Relaxed surfaces of CuInPb2 (I4/mcm)

Miller indices refer to the conventional cell with roughly a = 6.6 Å, c = 17.8 Å. A slab's termination, or an adsorbate's site, needn't be the most stable one. Unless it was free, the lattice is the bulk crystal's, which may come from another functional.

A (001) slab (4 Cu, 4 In and 8 Pb atoms), relaxed in RPBE:
16
Lattice="6.8195 0 0 0 6.8195 0 0 0 20.393" pbc="T T F"
Pb 4.674 1.264 7.277
Pb 1.264 2.146 7.277
Pb 5.555 4.674 7.277
Pb 2.146 5.555 7.277
Cu 0 0 8.886
Cu 3.41 3.41 8.886
In 2.321 1.088 10.197
In 5.731 2.321 10.197
In 1.088 4.498 10.197
In 4.498 5.731 10.197
Cu 0 0 11.507
Cu 3.41 3.41 11.507
Pb 4.674 1.264 13.116
Pb 1.264 2.146 13.116
Pb 5.555 4.674 13.116
Pb 2.146 5.555 13.116

A (001) slab with H added as an adsorbate (4 Cu, 1 H, 4 In and 8 Pb atoms), relaxed in RPBE with the first 10 atoms held:
17
Lattice="6.8195 0 0 0 6.8195 0 0 0 20.393" pbc="T T F"
Pb 4.674 1.264 6.027
Pb 1.264 2.146 6.027
Pb 5.555 4.674 6.027
Pb 2.146 5.555 6.027
Cu 0 0 7.636
Cu 3.41 3.41 7.636
In 2.321 1.088 8.947
In 5.731 2.321 8.947
In 1.088 4.498 8.947
In 4.498 5.731 8.947
Cu 6.791 0 10.243
Cu 3.41 3.382 10.243
Pb 4.575 1.165 11.838
Pb 1.817 5.227 12.001
Pb 1.231 1.881 12.052
Pb 5.29 4.641 12.052
H 5.868 2.458 12.856

A (001) slab with H added as an adsorbate (4 Cu, 1 H, 4 In and 8 Pb atoms), relaxed in RPBE with the first 10 atoms held:
17
Lattice="6.8195 0 0 0 6.8195 0 0 0 20.393" pbc="T T F"
Pb 4.674 1.264 6.027
Pb 1.264 2.146 6.027
Pb 5.555 4.674 6.027
Pb 2.146 5.555 6.027
Cu 0 0 7.636
Cu 3.41 3.41 7.636
In 2.321 1.088 8.947
In 5.731 2.321 8.947
In 1.088 4.498 8.947
In 4.498 5.731 8.947
Cu 0 0 10.278
Cu 3.41 3.41 10.278
Pb 5.298 1.888 12.047
Pb 1.522 4.931 12.047
Pb 1.907 1.502 12.052
Pb 4.912 5.317 12.052
H 0 3.41 12.389

A (001) slab with H added as an adsorbate (4 Cu, 1 H, 4 In and 8 Pb atoms), relaxed in RPBE with the first 10 atoms held:
17
Lattice="6.8195 0 0 0 6.8195 0 0 0 20.393" pbc="T T F"
Pb 4.674 1.264 6.027
Pb 1.264 2.146 6.027
Pb 5.555 4.674 6.027
Pb 2.146 5.555 6.027
Cu 0 0 7.636
Cu 3.41 3.41 7.636
In 2.321 1.088 8.947
In 5.731 2.321 8.947
In 1.088 4.498 8.947
In 4.498 5.731 8.947
Cu 3.414 3.396 10.202
Cu 0.006 6.813 10.204
H 6.816 0.054 11.794
Pb 4.577 1.235 11.886
Pb 1.279 2.227 11.901
Pb 5.595 4.532 11.85
Pb 2.274 5.552 11.86
